Relaxed point defects in Lu2SiO5 (C2/c)

Each is one defect in a periodic cell, named by the atoms that it adds and removes. Nearby atoms may have rearranged, and its site needn't be the most stable one. Unless it was free, the lattice is the bulk crystal's, which may come from another functional.

Mo in place of one Lu atom (Lu23MoO60Si12, charge +2, atomic moments summing to 0.9 μB), loosely relaxed in HSE06:
96
Lattice="-5.4506 0 8.651 -7.128 9.9612 -0.0065 -7.128 -9.9612 -0.0065" pbc="T T T"
Lu -7.903 -8.292 0.325
Lu -7.765 -1.728 0.297
Lu -7.865 4.898 0.299
O -10.519 0.468 0.379
O -3.194 -2.858 0.557
O -3.21 3.83 0.558
O -7.87 9.374 0.811
O -7.936 -3.969 0.882
O -7.971 2.638 0.879
O -6.585 -6.721 1.17
O -6.56 -0.032 1.189
O -6.639 6.576 1.193
Lu -10.031 -4.087 1.379
O -9.778 -1.875 1.422
Lu -2.884 -0.811 1.367
Lu -10.044 2.481 1.415
O -5.23 -4.291 1.518
O -12.342 -1.033 1.54
O -2.68 1.421 1.459
O -5.225 2.353 1.503
O -9.868 4.665 1.456
Si -10.793 -0.622 1.605
Si -3.669 2.725 1.657
Si -10.791 6.008 1.653
Si -6.17 -0.605 2.645
Si -13.337 2.721 2.657
Si -6.215 6.018 2.659
O -11.782 -4.327 2.768
O -7.171 -1.894 2.788
O -4.609 -0.982 2.804
O -14.352 1.436 2.838
O -11.79 2.301 2.792
O -7.209 4.718 2.793
Lu -6.956 -4.111 2.919
Lu -14.099 -0.802 2.919
Lu -6.973 2.5 2.886
O -10.305 0.038 2.997
O -10.413 -6.745 3.146
O -10.355 6.553 3.124
O -9.063 -3.915 3.399
O -9.072 2.693 3.419
O -9.078 9.364 3.441
O -13.758 -2.843 3.767
O -6.58 0.475 3.79
O -13.736 3.832 3.76
Lu -9.131 -1.664 4.026
Lu -9.139 -8.303 4.068
Lu -9.143 4.919 4.06
Lu -10.563 -4.923 4.566
Lu -10.586 1.727 4.615
Lu -10.56 8.275 4.568
O -5.971 2.853 4.849
O -5.889 -3.735 4.864
O -13.228 -0.463 4.915
O -10.647 -2.665 5.201
O -10.675 3.94 5.228
O -10.596 -9.231 5.439
O -9.196 -6.506 5.37
O -9.302 0.094 5.456
O -9.337 6.718 5.529
Lu -12.742 -2.51 5.735
Lu -5.656 0.852 5.697
Lu -12.766 4.162 5.744
O -12.516 -4.733 5.847
O -7.902 -2.289 5.829
O -12.651 1.915 5.87
O -7.936 4.327 5.885
Si -13.505 -6.031 5.988
Si -6.348 -2.68 6.005
O -5.331 -1.37 5.951
Si -13.593 0.59 6.088
O -15.218 0.896 6.103
Si -8.909 -6.092 6.895
Si -8.902 0.602 6.946
Si -16.028 -2.676 6.975
O -14.468 -2.366 7.143
O -16.948 -1.28 7.097
O -7.319 0.956 7.113
O -9.88 1.912 7.127
O -9.903 -4.823 7.164
Lu -9.643 -2.565 7.23
O -14.501 4.232 7.161
Mo -16.894 0.742 7.284
Lu -9.7 4.15 7.26
O -13.07 -6.658 7.428
O -13.1 0.017 7.51
O -13.117 6.65 7.453
O -11.731 -2.713 7.749
O -18.586 0.759 7.822
O -11.779 3.949 7.772
O -16.506 2.613 7.863
O -9.322 -0.509 8.049
O -16.599 -3.696 8.1
Lu -11.866 1.698 8.349
Lu -11.881 -4.946 8.353
Lu -11.834 8.191 8.406

Mo in place of one Lu atom (Lu23MoO60Si12, charge +1, atomic moments summing to 1.9 μB), loosely relaxed in HSE06:
96
Lattice="-5.4506 0 8.651 -7.128 9.9612 -0.0065 -7.128 -9.9612 -0.0065" pbc="T T T"
Lu -7.834 -8.343 0.3
Lu -7.782 -1.717 0.295
Lu -7.849 4.92 0.29
O -10.532 0.491 0.417
O -3.214 -2.84 0.562
O -3.225 3.835 0.556
O -7.938 -3.966 0.877
O -7.962 2.649 0.874
O -7.909 9.339 0.86
O -6.597 -6.711 1.178
O -6.575 -0.032 1.206
O -6.624 6.582 1.185
Lu -10.035 -4.089 1.377
O -9.784 -1.869 1.432
Lu -2.899 -0.793 1.391
Lu -10.052 2.505 1.379
O -5.226 -4.301 1.522
O -2.658 1.425 1.451
O -5.209 2.339 1.515
O -9.844 4.696 1.471
O -12.348 -1.041 1.553
Si -10.803 -0.611 1.616
Si -3.65 2.72 1.657
Si -10.792 6.024 1.661
Si -6.209 6.02 2.649
Si -6.179 -0.602 2.667
Si -13.333 2.717 2.653
O -11.777 -4.323 2.772
O -7.172 -1.901 2.799
O -4.617 -0.975 2.823
O -14.324 1.417 2.833
O -11.779 2.322 2.784
O -7.198 4.716 2.788
Lu -6.963 -4.122 2.915
Lu -14.103 -0.817 2.922
Lu -6.968 2.494 2.893
O -10.329 0.017 3.03
O -10.387 -6.733 3.14
O -10.37 6.568 3.133
O -9.064 -3.917 3.403
O -9.065 2.691 3.41
O -9.071 9.363 3.453
O -13.761 -2.853 3.768
O -6.595 0.477 3.806
O -13.751 3.815 3.764
Lu -9.138 -1.669 4.026
Lu -9.143 4.922 4.042
Lu -9.115 -8.299 4.085
Lu -10.562 -4.924 4.576
Lu -10.576 1.724 4.602
Lu -10.549 8.301 4.606
O -5.943 2.849 4.848
O -5.923 -3.769 4.868
O -13.181 -0.472 4.908
O -10.657 -2.664 5.201
O -10.674 3.947 5.217
O -10.583 -9.251 5.398
O -9.216 -6.502 5.399
O -9.311 0.084 5.47
O -9.306 6.691 5.507
Lu -12.752 -2.515 5.735
Lu -5.612 0.846 5.736
Lu -12.767 4.145 5.742
O -7.924 -2.309 5.832
O -12.52 -4.733 5.851
O -5.371 -1.38 5.879
O -12.605 1.908 5.859
O -7.931 4.299 5.866
Si -13.498 -6.043 5.983
Si -6.366 -2.689 5.993
O -15.162 0.941 6.04
Si -13.565 0.592 6.068
Si -8.921 -6.077 6.926
Si -16.041 -2.682 6.96
Si -8.903 0.606 6.954
O -14.484 -2.331 7.135
O -17.03 -1.354 7.051
O -7.324 0.952 7.115
O -9.878 1.917 7.126
O -9.906 -4.785 7.151
Lu -9.657 -2.547 7.235
Lu -9.689 4.147 7.247
O -14.502 4.263 7.157
Mo -16.865 0.739 7.259
O -13.067 -6.656 7.427
O -13.112 6.677 7.449
O -13.088 0.028 7.504
O -11.746 -2.706 7.751
O -18.705 0.623 7.813
O -11.774 3.951 7.766
O -16.526 2.69 7.931
O -16.552 -3.733 8.085
O -9.338 -0.495 8.063
Lu -11.875 -4.954 8.353
Lu -11.856 1.701 8.358
Lu -11.845 8.269 8.382

Mo in place of one Lu atom (Lu23MoO60Si12, atomic moments summing to 2.8 μB), loosely relaxed in HSE06:
96
Lattice="-5.4506 0 8.651 -7.128 9.9612 -0.0065 -7.128 -9.9612 -0.0065" pbc="T T T"
Lu -7.816 -8.358 0.293
Lu -7.809 -1.703 0.291
Lu -7.843 4.934 0.288
O -10.428 0.477 0.476
O -3.225 -2.836 0.559
O -3.237 3.828 0.557
O -7.944 -3.964 0.876
O -7.948 2.667 0.87
O -7.934 9.313 0.888
O -6.607 -6.692 1.183
O -6.601 -0.03 1.215
O -6.612 6.589 1.184
Lu -10.052 2.495 1.342
Lu -10.037 -4.101 1.386
Lu -2.902 -0.795 1.408
O -5.225 -4.306 1.522
O -9.786 -1.888 1.481
O -12.341 -1.029 1.541
O -2.668 1.415 1.46
O -5.209 2.334 1.528
O -9.83 4.711 1.48
Si -10.792 -0.603 1.633
Si -3.646 2.714 1.665
Si -10.792 6.028 1.662
Si -13.329 2.711 2.644
Si -6.207 6.025 2.649
Si -6.194 -0.603 2.677
O -11.776 -4.323 2.778
O -7.175 -1.912 2.807
O -4.632 -0.974 2.82
O -14.314 1.409 2.813
O -11.771 2.323 2.768
O -7.192 4.719 2.792
Lu -6.963 -4.133 2.911
Lu -14.095 -0.819 2.913
Lu -6.969 2.492 2.904
O -10.375 -6.723 3.139
O -10.36 -0.022 3.087
O -10.383 6.576 3.134
O -9.058 -3.934 3.411
O -9.062 2.684 3.402
O -9.055 9.346 3.451
O -13.756 -2.853 3.772
O -6.621 0.475 3.809
O -13.744 3.801 3.766
Lu -9.145 -1.682 4.03
Lu -9.151 4.923 4.025
Lu -9.116 -8.318 4.109
Lu -10.562 -4.931 4.584
Lu -10.567 1.712 4.59
Lu -10.55 8.334 4.617
O -5.95 -3.792 4.876
O -13.122 -0.47 4.886
O -5.935 2.851 4.855
O -10.661 -2.674 5.205
O -10.671 3.955 5.209
O -10.622 -9.293 5.306
O -9.231 -6.499 5.415
O -9.325 0.072 5.492
O -9.298 6.682 5.492
Lu -12.75 -2.505 5.736
Lu -12.763 4.132 5.741
O -7.937 -2.32 5.845
O -5.394 -1.391 5.844
Lu -5.597 0.837 5.765
O -12.525 -4.728 5.852
O -12.539 1.909 5.851
O -7.935 4.297 5.851
Si -13.501 -6.04 5.983
Si -6.376 -2.698 5.995
Si -13.519 0.603 6.037
O -15.084 0.99 5.965
Si -8.923 -6.069 6.94
Si -16.046 -2.688 6.946
O -17.049 -1.379 7.024
Si -8.916 0.608 6.97
O -9.908 -4.766 7.146
O -14.493 -2.313 7.125
O -7.347 0.961 7.127
O -9.884 1.923 7.138
Lu -9.669 -2.534 7.24
Mo -16.838 0.733 7.225
Lu -9.683 4.145 7.239
O -14.5 4.282 7.151
O -13.088 -6.631 7.438
O -13.054 0.024 7.477
O -13.106 6.693 7.455
O -11.7 -9.357 7.813
O -11.759 -2.697 7.757
O -11.768 3.961 7.764
O -16.53 2.732 7.964
O -16.522 -3.748 8.078
O -9.361 -0.486 8.081
Lu -11.876 -4.951 8.353
Lu -11.851 1.702 8.363
Lu -11.853 8.333 8.37

Mo in place of one Lu atom (Lu23MoO60Si12, charge -1, atomic moments summing to 1.9 μB), relaxed in HSE06:
96
Lattice="-5.4506 0 8.651 -7.128 9.9612 -0.0065 -7.128 -9.9612 -0.0065" pbc="T T T"
Lu -7.847 -8.351 0.286
Lu -7.828 -1.696 0.279
Lu -7.822 4.956 0.301
O -10.341 0.489 0.49
O -3.235 -2.827 0.567
O -3.254 3.829 0.582
O -7.941 -3.964 0.874
O -7.938 2.68 0.871
O -7.938 9.317 0.903
O -6.634 -6.695 1.194
O -6.629 -0.028 1.217
O -6.579 6.606 1.184
Lu -10.057 2.496 1.309
Lu -10.036 -4.1 1.379
Lu -2.9 -0.786 1.431
O -2.702 1.401 1.401
O -5.227 -4.317 1.515
O -9.795 -1.896 1.475
O -12.328 -0.985 1.538
O -5.215 2.332 1.55
O -9.814 4.727 1.487
Si -10.77 -0.582 1.621
Si -3.645 2.699 1.69
Si -10.796 6.029 1.661
Si -13.341 2.7 2.649
Si -6.193 6.036 2.648
Si -6.213 -0.605 2.675
O -11.781 2.297 2.744
O -11.765 -4.33 2.78
O -7.188 -1.919 2.807
O -4.656 -0.991 2.802
O -7.185 4.731 2.787
Lu -6.961 -4.138 2.914
Lu -14.094 -0.797 2.911
O -14.34 1.419 2.854
Lu -6.975 2.492 2.909
O -10.342 -0.034 3.094
O -10.417 6.56 3.143
O -10.362 -6.756 3.165
O -9.057 -3.931 3.405
O -9.068 2.685 3.398
O -9.046 9.307 3.455
O -13.735 -2.841 3.769
O -6.66 0.469 3.802
O -13.699 3.814 3.766
Lu -9.146 -1.683 4.035
Lu -9.161 4.916 4.01
Lu -9.13 -8.336 4.287
Lu -10.549 -4.929 4.585
Lu -10.576 1.702 4.568
Lu -10.566 8.329 4.625
O -5.969 -3.797 4.896
O -13.038 -0.465 4.856
O -5.932 2.848 4.856
O -10.712 -9.381 5.2
O -10.659 -2.681 5.206
O -10.673 3.949 5.209
O -9.151 -6.412 5.411
O -9.354 0.065 5.509
O -9.264 6.64 5.46
Lu -12.744 -2.499 5.732
O -12.526 -4.727 5.838
O -5.431 -1.395 5.835
Lu -5.612 0.823 5.765
Lu -12.762 4.131 5.752
O -7.938 4.278 5.832
O -7.955 -2.332 5.861
O -12.514 1.917 5.855
Si -13.502 -6.038 5.976
Si -6.391 -2.702 6.017
Si -13.456 0.582 6.025
O -15.013 0.934 5.981
Si -16.045 -2.703 6.909
O -17.085 -1.441 6.939
Si -8.91 -6.034 6.962
Si -8.941 0.609 6.984
O -14.496 -2.298 7.103
O -7.379 0.971 7.122
O -9.91 -4.737 7.153
Mo -16.876 0.741 7.196
O -9.898 1.928 7.154
Lu -9.67 4.137 7.236
O -14.484 4.315 7.182
Lu -9.684 -2.521 7.252
O -13.115 -6.605 7.446
O -12.951 -0.015 7.444
O -13.1 6.715 7.478
O -11.792 -9.345 7.787
O -11.772 -2.711 7.762
O -11.754 3.973 7.772
O -16.534 2.796 7.991
O -16.482 -3.767 8.057
O -9.384 -0.485 8.096
Lu -11.871 -4.963 8.353
Lu -11.843 1.702 8.377
Lu -11.816 8.401 8.354

Mo in place of one Lu atom (Lu23MoO60Si12, charge -2, atomic moments summing to 1 μB), relaxed in HSE06:
96
Lattice="-5.4506 0 8.651 -7.128 9.9612 -0.0065 -7.128 -9.9612 -0.0065" pbc="T T T"
Lu -7.872 -8.331 0.249
Lu -7.728 -1.788 0.266
Lu -7.855 4.934 0.35
O -10.398 0.598 0.452
O -3.195 -2.851 0.597
O -3.292 3.845 0.604
O -7.887 -4.011 0.851
O -7.934 2.658 0.932
O -7.908 9.351 0.869
O -6.562 -0.073 1.193
Lu -10.102 2.602 1.228
O -6.566 6.609 1.18
O -6.786 -6.691 1.265
Lu -9.995 -4.071 1.346
O -9.753 -1.841 1.349
Lu -2.882 -0.779 1.404
O -2.701 1.423 1.428
O -5.182 -4.328 1.519
O -12.299 -0.969 1.492
Si -10.74 -0.539 1.555
O -5.239 2.321 1.577
Si -3.678 2.712 1.705
O -9.753 4.787 1.667
Si -10.778 6.06 1.736
Si -13.32 2.685 2.645
Si -6.153 6.034 2.644
Si -6.169 -0.61 2.67
O -11.776 2.231 2.663
O -11.718 -4.298 2.767
O -7.122 -1.941 2.793
O -4.6 -0.927 2.831
O -7.157 4.739 2.809
Lu -6.945 -4.173 2.885
Lu -14.051 -0.799 2.902
O -14.301 1.409 2.934
Lu -7.021 2.494 2.936
O -10.314 -0.048 3.048
O -10.402 -6.756 3.191
O -10.469 6.626 3.216
O -9.031 -3.869 3.36
O -9.105 2.719 3.426
O -9.009 9.326 3.412
O -13.529 3.833 3.742
O -13.698 -2.824 3.752
O -6.658 0.446 3.8
Lu -9.106 -1.643 4.029
Lu -9.211 4.927 4.049
Lu -9.074 -8.26 4.207
Lu -10.629 1.73 4.526
Lu -10.42 -4.932 4.607
Lu -10.481 8.412 4.665
O -6.048 -3.83 4.931
O -13.027 -0.487 4.876
O -6.001 2.817 4.875
O -10.63 -9.281 5.244
O -8.745 -6.301 5.217
O -10.601 -2.653 5.198
O -10.754 3.96 5.244
O -9.368 0.146 5.462
O -9.243 6.72 5.471
O -12.532 -4.75 5.747
Lu -12.693 -2.547 5.722
Lu -5.569 0.849 5.764
Lu -12.954 4.089 5.832
O -7.918 -2.227 5.856
O -5.36 -1.41 5.877
O -15.076 0.826 5.945
O -12.578 1.896 5.879
O -7.972 4.295 5.856
Si -13.528 -6.022 5.967
Si -6.38 -2.688 6.02
Si -13.5 0.542 6.042
Si -9.032 -6.426 6.907
O -9.924 -4.891 6.869
Si -16.014 -2.662 6.941
O -17.004 -1.361 7.037
Si -8.946 0.595 6.964
O -14.437 -2.355 7.109
O -7.375 0.962 7.094
Lu -9.616 -2.67 7.23
Mo -16.844 1.134 7.212
O -9.903 1.904 7.237
Lu -9.733 4.131 7.249
O -13.131 -6.596 7.435
O -14.627 4.037 7.434
O -12.998 -0.027 7.473
O -13.157 6.691 7.487
O -11.684 -2.787 7.735
O -11.738 -9.262 7.787
O -11.808 3.96 7.794
O -16.494 -3.763 8.043
O -9.334 -0.564 8.031
Lu -11.687 -5.141 8.342
Lu -11.789 8.401 8.329
Lu -11.881 1.692 8.397
O -17.05 3.16 8.385

Mo in place of one Lu atom (Lu23MoO60Si12, charge -3), relaxed in HSE06:
96
Lattice="-5.4506 0 8.651 -7.128 9.9612 -0.0065 -7.128 -9.9612 -0.0065" pbc="T T T"
Lu -7.904 -8.344 0.228
Lu -7.731 -1.795 0.267
O -10.366 0.599 0.408
Lu -7.852 4.943 0.362
O -3.201 -2.851 0.616
O -3.306 3.841 0.62
O -7.888 -4.024 0.855
O -7.928 2.661 0.94
O -7.914 9.364 0.885
O -6.58 -0.065 1.206
Lu -10.106 2.595 1.201
O -6.539 6.608 1.178
O -6.799 -6.732 1.251
Lu -9.998 -4.078 1.345
O -9.767 -1.848 1.316
Lu -2.881 -0.778 1.424
O -2.729 1.41 1.384
O -5.2 -4.326 1.501
O -12.295 -0.94 1.486
Si -10.729 -0.52 1.516
O -5.237 2.328 1.61
Si -3.667 2.704 1.728
O -9.76 4.786 1.68
Si -10.796 6.049 1.741
O -11.778 2.185 2.631
Si -13.317 2.668 2.633
Si -6.145 6.035 2.648
Si -6.179 -0.605 2.681
O -11.714 -4.316 2.782
O -7.135 -1.936 2.798
O -4.615 -0.946 2.822
O -7.164 4.749 2.81
Lu -6.946 -4.169 2.891
Lu -14.053 -0.778 2.912
Lu -7.033 2.491 2.947
O -10.283 -0.044 3.015
O -14.307 1.425 3.005
O -10.358 -6.761 3.207
O -10.524 6.591 3.235
O -9.037 -3.851 3.352
O -9.118 2.715 3.426
O -9.004 9.239 3.397
O -13.675 -2.814 3.749
O -13.438 3.859 3.693
O -6.656 0.452 3.809
Lu -9.117 -1.636 4.028
Lu -9.237 4.915 4.051
Lu -9.044 -8.179 4.39
Lu -10.654 1.729 4.51
Lu -10.393 -4.934 4.62
Lu -10.493 8.39 4.666
O -6.065 -3.822 4.949
O -12.965 -0.487 4.866
O -6.011 2.837 4.862
O -10.634 -9.353 5.186
O -8.529 -6.145 5.209
O -10.6 -2.658 5.199
O -10.771 3.944 5.243
O -9.408 0.145 5.463
O -9.221 6.706 5.456
Lu -12.686 -2.549 5.726
O -12.537 -4.748 5.763
Lu -5.524 0.892 5.783
Lu -13.05 4.079 5.829
O -7.934 -2.216 5.858
O -5.378 -1.398 5.879
O -12.591 1.901 5.885
O -7.985 4.289 5.85
Si -13.539 -6.018 5.966
Si -6.394 -2.672 6.033
Si -13.46 0.516 6.046
O -15.035 0.745 5.971
Si -9.024 -6.395 6.881
O -9.911 -4.861 6.858
Si -16.012 -2.684 6.933
O -17.04 -1.424 7.044
Si -8.962 0.589 6.96
O -14.438 -2.344 7.102
O -7.395 0.962 7.067
Mo -16.886 1.24 7.081
Lu -9.618 -2.663 7.241
Lu -9.75 4.117 7.242
O -9.915 1.898 7.251
O -13.164 -6.602 7.433
O -12.918 -0.058 7.462
O -14.635 4.062 7.493
O -13.182 6.717 7.506
O -11.686 -2.798 7.74
O -11.782 -9.284 7.778
O -11.825 3.964 7.788
O -16.457 -3.804 8.028
O -9.339 -0.569 8.032
Lu -11.672 -5.18 8.329
Lu -11.794 8.431 8.324
Lu -11.876 1.694 8.413
O -17.046 3.206 8.406

V in place of one Lu atom (Lu23O60Si12V, charge +2), loosely relaxed in r2SCAN:
96
Lattice="-5.4506 0 8.651 -7.128 9.9612 -0.0065 -7.128 -9.9612 -0.0065" pbc="T T T"
Lu -7.856 -8.327 0.332
Lu -7.762 -1.721 0.296
O -10.555 0.452 0.324
Lu -7.869 4.893 0.31
O -3.173 -2.875 0.553
O -3.212 3.85 0.562
O -7.875 9.34 0.834
O -7.943 -3.974 0.876
O -7.964 2.623 0.873
O -6.585 -6.711 1.171
O -6.581 -0.012 1.211
O -6.651 6.58 1.203
Lu -10.038 -4.07 1.385
O -9.771 -1.868 1.421
Lu -2.884 -0.81 1.362
O -2.663 1.413 1.417
Lu -10.03 2.416 1.409
O -9.89 4.617 1.42
O -5.236 -4.29 1.518
O -5.209 2.344 1.498
O -12.34 -1.051 1.58
Si -10.791 -0.606 1.574
Si -10.786 5.976 1.634
Si -3.648 2.717 1.652
Si -6.169 -0.61 2.656
Si -13.325 2.723 2.656
Si -6.22 6.007 2.665
O -11.783 -4.337 2.773
O -7.176 -1.897 2.796
O -4.609 -1.019 2.783
O -14.332 1.42 2.825
O -11.775 2.314 2.793
O -7.21 4.697 2.784
Lu -6.962 -4.113 2.912
Lu -14.11 -0.83 2.933
Lu -6.956 2.477 2.872
O -10.261 0.084 2.951
O -10.329 6.505 3.115
O -10.389 -6.77 3.151
O -9.064 -3.913 3.401
O -9.055 2.68 3.421
O -9.111 9.368 3.491
O -13.772 -2.868 3.792
O -6.543 0.467 3.822
O -13.744 3.824 3.77
Lu -9.133 -1.654 4.015
Lu -9.069 -8.291 4.092
Lu -9.12 4.88 4.068
Lu -10.59 8.177 4.528
Lu -10.564 -4.925 4.56
Lu -10.587 1.727 4.614
O -5.855 -3.725 4.844
O -5.955 2.852 4.833
O -13.203 -0.46 4.906
O -10.64 -2.667 5.202
O -10.675 3.941 5.231
O -9.158 -6.467 5.339
O -9.311 0.09 5.455
O -10.546 -9.07 5.593
O -9.345 6.707 5.551
Lu -5.656 0.872 5.75
Lu -12.734 -2.502 5.751
O -7.889 -2.286 5.818
Lu -12.764 4.16 5.758
O -12.507 -4.733 5.867
O -5.305 -1.352 5.916
O -12.624 1.919 5.876
O -7.925 4.314 5.898
Si -13.489 -6.042 5.988
Si -6.327 -2.669 5.992
Si -13.593 0.598 6.086
O -15.2 0.926 6.067
Si -8.908 -6.122 6.887
Si -8.905 0.597 6.95
Si -16.038 -2.633 6.987
O -14.467 -2.36 7.15
O -16.952 -1.229 7.1
O -7.314 0.928 7.126
O -9.863 1.923 7.135
O -9.893 -4.848 7.189
Lu -9.631 -2.581 7.229
O -14.499 4.18 7.192
V -16.954 0.767 7.251
Lu -9.697 4.171 7.269
O -13.035 -6.706 7.411
O -13.09 6.649 7.437
O -13.078 0.007 7.503
O -11.716 -2.714 7.759
O -16.578 2.54 7.785
O -11.772 3.958 7.783
O -18.576 0.686 7.89
O -16.627 -3.652 8.12
O -9.333 -0.52 8.052
Lu -11.854 1.698 8.344
Lu -11.884 -4.954 8.352
Lu -11.797 8.2 8.413

V in place of one Lu atom (Lu23O60Si12V, atomic moments summing to 1.9 μB), loosely relaxed in r2SCAN:
96
Lattice="-5.4506 0 8.651 -7.128 9.9612 -0.0065 -7.128 -9.9612 -0.0065" pbc="T T T"
Lu -7.806 -8.359 0.281
Lu -7.793 -1.712 0.295
Lu -7.852 4.924 0.294
O -10.489 0.467 0.398
O -3.231 3.831 0.549
O -3.211 -2.842 0.553
O -7.94 -3.971 0.872
O -7.964 2.644 0.867
O -7.918 9.324 0.862
O -6.629 -6.685 1.192
O -6.584 -0.031 1.209
O -6.624 6.59 1.181
Lu -10.069 2.476 1.337
Lu -10.034 -4.103 1.387
Lu -2.894 -0.793 1.403
O -2.664 1.411 1.425
O -5.225 -4.3 1.524
O -9.779 -1.887 1.46
O -12.34 -1.045 1.548
O -5.21 2.336 1.522
O -9.839 4.694 1.482
Si -10.792 -0.604 1.598
Si -3.642 2.71 1.659
Si -10.786 6.026 1.665
Si -6.208 6.021 2.645
Si -6.18 -0.604 2.675
Si -13.341 2.715 2.653
O -11.774 -4.33 2.774
O -7.17 -1.912 2.806
O -4.615 -0.976 2.826
O -14.319 1.406 2.827
O -11.779 2.33 2.772
O -7.199 4.712 2.783
Lu -6.96 -4.133 2.911
Lu -14.091 -0.818 2.909
Lu -6.975 2.485 2.892
O -10.324 0.026 3.026
O -10.365 -6.731 3.138
O -10.363 6.581 3.136
O -9.056 -3.929 3.415
O -9.062 2.688 3.418
O -9.048 9.349 3.448
O -13.758 -2.856 3.774
O -6.605 0.476 3.814
O -13.751 3.805 3.783
Lu -9.147 -1.666 4.014
Lu -9.15 4.921 4.032
Lu -9.108 -8.313 4.133
Lu -10.561 -4.93 4.585
Lu -10.581 1.724 4.59
Lu -10.531 8.348 4.64
O -5.929 2.855 4.838
O -5.939 -3.784 4.868
O -13.169 -0.461 4.896
O -10.665 -2.655 5.192
O -10.684 3.956 5.21
O -10.587 -9.281 5.354
O -9.231 -6.497 5.417
O -9.33 0.08 5.47
O -9.306 6.679 5.507
Lu -12.755 -2.498 5.738
O -12.525 -4.721 5.846
O -7.935 -2.309 5.829
Lu -5.571 0.846 5.76
Lu -12.774 4.142 5.76
O -5.384 -1.383 5.862
O -12.584 1.916 5.863
O -7.936 4.293 5.85
Si -13.497 -6.039 5.975
Si -6.373 -2.693 5.993
O -15.149 0.974 6.026
Si -13.57 0.606 6.062
Si -8.935 -6.082 6.954
Si -16.047 -2.684 6.965
Si -8.908 0.609 6.953
O -9.907 -4.759 7.144
O -14.482 -2.336 7.139
O -17.036 -1.371 7.061
O -7.332 0.959 7.109
O -9.882 1.926 7.128
Lu -9.66 -2.537 7.23
Lu -9.684 4.15 7.238
O -14.506 4.268 7.168
V -16.874 0.719 7.265
O -13.076 -6.641 7.429
O -13.063 0.019 7.49
O -13.11 6.68 7.453
O -11.626 -9.336 7.803
O -11.746 -2.699 7.759
O -11.765 3.963 7.777
O -16.56 2.727 7.976
O -16.535 -3.751 8.096
O -9.347 -0.49 8.07
Lu -11.866 -4.962 8.351
Lu -11.855 1.702 8.359
Lu -11.831 8.312 8.358

V in place of one Lu atom (Lu23O60Si12V, charge -2, atomic moments summing to 2.3 μB), loosely relaxed in r2SCAN:
96
Lattice="-5.4506 0 8.651 -7.128 9.9612 -0.0065 -7.128 -9.9612 -0.0065" pbc="T T T"
Lu -7.825 -8.365 0.281
Lu -7.83 -1.687 0.296
Lu -7.839 4.952 0.3
O -10.38 0.463 0.488
O -3.244 -2.842 0.558
O -3.257 3.819 0.559
O -7.938 -3.961 0.874
O -7.944 2.678 0.864
O -7.943 9.309 0.89
O -6.631 -6.687 1.18
O -6.604 -0.029 1.21
O -6.585 6.591 1.176
Lu -10.059 2.474 1.309
Lu -10.026 -4.121 1.396
Lu -2.898 -0.808 1.429
O -2.684 1.398 1.447
O -5.227 -4.327 1.515
O -9.784 -1.911 1.508
O -12.334 -1.027 1.531
O -5.219 2.325 1.536
O -9.814 4.716 1.504
Si -10.779 -0.602 1.631
Si -3.651 2.701 1.678
Si -10.796 6.023 1.673
Si -13.331 2.705 2.634
Si -6.189 6.023 2.643
Si -6.192 -0.604 2.678
O -11.77 2.308 2.749
O -11.761 -4.345 2.786
O -7.177 -1.916 2.815
O -4.632 -0.991 2.817
O -14.32 1.406 2.814
O -7.191 4.723 2.79
Lu -6.958 -4.141 2.906
Lu -14.084 -0.823 2.895
Lu -6.98 2.484 2.901
O -10.364 -6.729 3.149
O -10.367 -0.031 3.105
O -10.408 6.576 3.151
O -9.049 -3.943 3.424
O -9.064 2.68 3.408
O -9.033 9.32 3.447
O -13.719 -2.847 3.77
O -6.614 0.48 3.809
O -13.71 3.803 3.767
Lu -9.149 -1.68 4.02
Lu -9.16 4.923 4.009
Lu -9.118 -8.339 4.15
Lu -10.551 -4.938 4.601
Lu -10.579 1.706 4.58
Lu -10.541 8.365 4.656
O -5.934 2.858 4.845
O -5.99 -3.799 4.886
O -13.119 -0.467 4.873
O -10.65 -9.324 5.226
O -10.665 -2.674 5.201
O -10.679 3.956 5.204
O -9.211 -6.491 5.421
O -9.343 0.071 5.49
O -9.273 6.668 5.478
Lu -12.751 -2.489 5.743
O -12.526 -4.719 5.849
O -5.412 -1.389 5.836
Lu -5.562 0.848 5.776
Lu -12.768 4.141 5.757
O -7.942 4.289 5.833
O -7.955 -2.305 5.851
O -15.075 1.007 5.945
O -12.53 1.919 5.85
Si -13.505 -6.034 5.975
Si -6.392 -2.693 6.007
Si -13.523 0.612 6.027
Si -16.042 -2.695 6.942
Si -8.924 -6.059 6.957
O -17.059 -1.414 7.025
Si -8.923 0.611 6.969
O -9.922 -4.746 7.119
O -14.485 -2.305 7.126
O -7.36 0.983 7.115
O -9.896 1.925 7.147
Lu -9.682 -2.523 7.239
V -16.841 0.739 7.227
Lu -9.679 4.146 7.228
O -14.498 4.313 7.166
O -13.099 -6.62 7.438
O -13.032 0.02 7.463
O -13.114 6.711 7.472
O -11.766 -9.355 7.794
O -11.766 -2.693 7.769
O -11.761 3.972 7.772
O -16.53 2.787 8.011
O -16.473 -3.778 8.08
O -9.347 -0.491 8.088
Lu -11.875 -4.96 8.347
Lu -11.831 8.382 8.338
Lu -11.854 1.705 8.358
